Relaxed structures: F-43m AlP(100) on Pa-3 FeS2(100)

2 cells of AlP(100) on 1 of FeS2(100), with [001] along [010]; the film is strained by −1.4% and −1.4% in the plane and +1.3% along its normal. The learned potential PET-MAD placed the film on the substrate, for up to three pairs of terminations. DFT then relaxed up to 6 Å on each side of the interface, with the rest of the substrate held and the rest of the film rigid, and the same atoms of each slab alone.

The interface (14 Al, 18 Fe, 14 P and 36 S atoms), relaxed in r2SCAN+rVV10:
82
Lattice="5.3892 0 0 0 5.3892 0 0 0 56" pbc="T T F"
S 4.743 2.061 7.376
S 3.337 4.755 7.379
Fe 5.34 0.066 8.096
Fe 2.745 2.758 8.097
S 2.064 0.661 8.516
S 0.63 3.357 8.513
S 4.77 0.629 10.048
S 3.316 3.322 10.048
Fe 5.384 2.689 10.659
Fe 2.704 5.382 10.66
S 2.068 2.064 11.275
S 0.629 4.759 11.275
S 4.77 2.075 12.719
S 3.314 4.77 12.719
Fe 0 0 13.338
Fe 2.695 2.695 13.338
S 2.075 0.619 13.958
S 0.619 3.314 13.958
S 4.77 0.619 15.414
S 3.314 3.314 15.414
Fe 2.695 0 16.033
Fe 0 2.695 16.033
S 2.075 2.075 16.652
S 0.619 4.77 16.652
S 4.77 2.075 18.109
S 3.314 4.77 18.109
Fe 0 0 18.728
Fe 2.695 2.695 18.728
S 2.075 0.619 19.347
S 0.619 3.314 19.347
S 4.77 0.619 20.803
S 3.314 3.314 20.803
Fe 2.695 0 21.422
Fe 0 2.695 21.422
S 2.075 2.075 22.041
S 0.619 4.77 22.041
S 4.77 2.075 23.498
S 3.314 4.77 23.498
Fe 0 0 24.117
Fe 2.695 2.695 24.117
S 2.075 0.619 24.736
S 0.619 3.314 24.736
S 4.771 0.628 26.187
S 3.315 3.313 26.183
Fe 5.38 2.694 26.809
Fe 2.703 5.388 26.791
S 2.067 2.075 27.437
S 0.622 4.763 27.429
S 3.345 4.748 28.84
S 4.752 2.078 28.935
Fe 2.634 2.654 29.533
Fe 0.062 5.365 29.517
S 2.109 0.632 30.106
S 0.582 3.317 30.121
Al 3.846 4.785 31.287
P 0.199 0.644 31.995
P 2.732 2.999 31.978
Al 1.345 4.412 33.299
Al 4.112 1.796 33.411
P 2.731 0.376 34.716
P 0.063 3.118 34.792
Al 1.414 1.735 36.136
Al 4.078 4.46 36.145
P 0.051 0.403 37.526
P 2.746 3.098 37.526
Al 4.093 1.75 38.91
Al 1.399 4.445 38.91
P 2.746 0.403 40.295
P 0.051 3.098 40.295
Al 1.399 1.75 41.679
Al 4.093 4.445 41.679
P 0.051 0.403 43.063
P 2.746 3.098 43.063
Al 1.4 4.447 44.434
Al 4.096 1.751 44.456
P 2.735 0.391 45.824
P 0.065 3.112 45.827
Al 1.402 1.751 47.234
Al 4.093 4.448 47.234
P 5.247 0.602 48.662
P 2.934 2.914 48.663
Al 1.388 4.446 48.659

The strained slab of F-43m AlP(100) alone (14 Al and 14 P atoms), relaxed in r2SCAN+rVV10:
28
Lattice="5.3892 0 0 0 5.3892 0 0 0 30.24" pbc="T T F"
P 0.245 0.601 6.733
P 2.547 2.902 6.734
Al 4.09 4.446 6.676
Al 4.091 1.752 8.175
Al 1.397 4.447 8.175
P 2.752 0.396 9.582
P 0.042 3.106 9.581
Al 1.396 1.75 10.959
Al 4.091 4.444 10.973
P 0.05 0.402 12.351
P 2.744 3.096 12.351
Al 4.091 1.749 13.735
Al 1.397 4.444 13.735
P 2.744 0.402 15.119
P 0.05 3.096 15.119
Al 1.397 1.749 16.504
Al 4.091 4.444 16.504
P 0.05 0.402 17.888
P 2.744 3.096 17.888
Al 4.095 1.75 19.281
Al 1.398 4.446 19.258
P 2.733 0.39 20.649
P 0.063 3.111 20.651
Al 1.4 1.75 22.059
Al 4.091 4.447 22.059
P 5.245 0.601 23.487
P 2.933 2.913 23.488
Al 1.387 4.445 23.483

The interface (14 Al, 18 Fe, 14 P and 36 S atoms), relaxed in r2SCAN+rVV10:
82
Lattice="5.3892 0 0 0 5.3892 0 0 0 57.6" pbc="T T F"
S 4.743 2.061 7.217
S 3.337 4.755 7.22
Fe 5.34 0.066 7.937
Fe 2.745 2.758 7.937
S 2.064 0.661 8.356
S 0.63 3.357 8.354
S 4.77 0.629 9.888
S 3.316 3.322 9.888
Fe 5.384 2.689 10.499
Fe 2.704 5.382 10.501
S 2.068 2.064 11.116
S 0.629 4.759 11.116
S 4.77 2.075 12.56
S 3.314 4.77 12.56
Fe 0 0 13.179
Fe 2.695 2.695 13.179
S 2.075 0.619 13.798
S 0.619 3.314 13.798
S 4.77 0.619 15.254
S 3.314 3.314 15.254
Fe 2.695 0 15.874
Fe 0 2.695 15.874
S 2.075 2.075 16.493
S 0.619 4.77 16.493
S 4.77 2.075 17.949
S 3.314 4.77 17.949
Fe 0 0 18.568
Fe 2.695 2.695 18.568
S 2.075 0.619 19.187
S 0.619 3.314 19.187
S 4.77 0.619 20.644
S 3.314 3.314 20.644
Fe 2.695 0 21.263
Fe 0 2.695 21.263
S 2.075 2.075 21.882
S 0.619 4.77 21.882
S 4.77 2.075 23.338
S 3.314 4.77 23.338
Fe 0 0 23.957
Fe 2.695 2.695 23.957
S 2.075 0.619 24.576
S 0.619 3.314 24.576
S 4.776 0.621 26.034
S 3.318 3.295 26.02
Fe 2.681 0.002 26.669
Fe 0.018 2.678 26.656
S 2.088 2.065 27.294
S 0.614 4.774 27.303
S 3.364 4.741 28.58
S 4.809 2.059 28.768
Fe 2.806 2.872 29.281
Fe 5.181 5.297 29.392
S 0.843 3.452 29.889
S 1.342 0.903 30.901
P 3.863 3.91 31.009
Al 0.045 2.479 32.075
Al 2.599 5.206 32.415
P 4.056 1.189 33.608
P 1.27 3.757 33.658
Al 2.673 2.459 35.027
Al 5.322 5.157 35.006
P 1.309 1.102 36.397
P 3.999 3.816 36.418
Al 5.354 2.464 37.79
Al 2.659 5.159 37.79
P 4.007 1.117 39.174
P 1.312 3.811 39.174
Al 2.659 2.464 40.559
Al 5.354 5.159 40.559
P 1.312 1.117 41.943
P 4.007 3.811 41.943
Al 5.354 2.464 43.327
Al 2.659 5.159 43.327
P 4.006 1.117 44.688
P 1.309 3.815 44.722
Al 2.679 2.445 46.079
Al 5.332 5.181 46.086
P 1.311 1.124 47.48
P 4.003 3.811 47.48
Al 0.301 2.805 48.781
Al 2.322 4.827 48.775
P 1.286 3.846 50.48

The strained slab of F-43m AlP(100) alone (14 Al and 14 P atoms), relaxed in r2SCAN+rVV10:
28
Lattice="5.3892 0 0 0 5.3892 0 0 0 33.6" pbc="T T F"
P 4.106 3.85 6.869
Al 5.127 2.846 8.548
Al 3.104 4.87 8.549
P 4.117 1.163 9.859
P 1.42 3.858 9.859
Al 2.754 2.495 11.26
Al 0.087 5.217 11.263
P 4.115 3.855 12.637
P 1.422 1.161 12.655
Al 0.073 2.507 14.03
Al 2.767 5.201 14.03
P 4.115 1.159 15.414
P 1.42 3.854 15.414
Al 2.767 2.507 16.799
Al 0.073 5.201 16.799
P 1.42 1.159 18.183
P 4.115 3.854 18.183
Al 0.073 2.507 19.567
Al 2.767 5.201 19.567
P 4.114 1.159 20.928
P 1.417 3.857 20.962
Al 2.787 2.488 22.319
Al 0.051 5.223 22.326
P 1.419 1.167 23.72
P 4.111 3.854 23.719
Al 0.409 2.848 25.021
Al 2.43 4.869 25.015
P 1.394 3.889 26.72
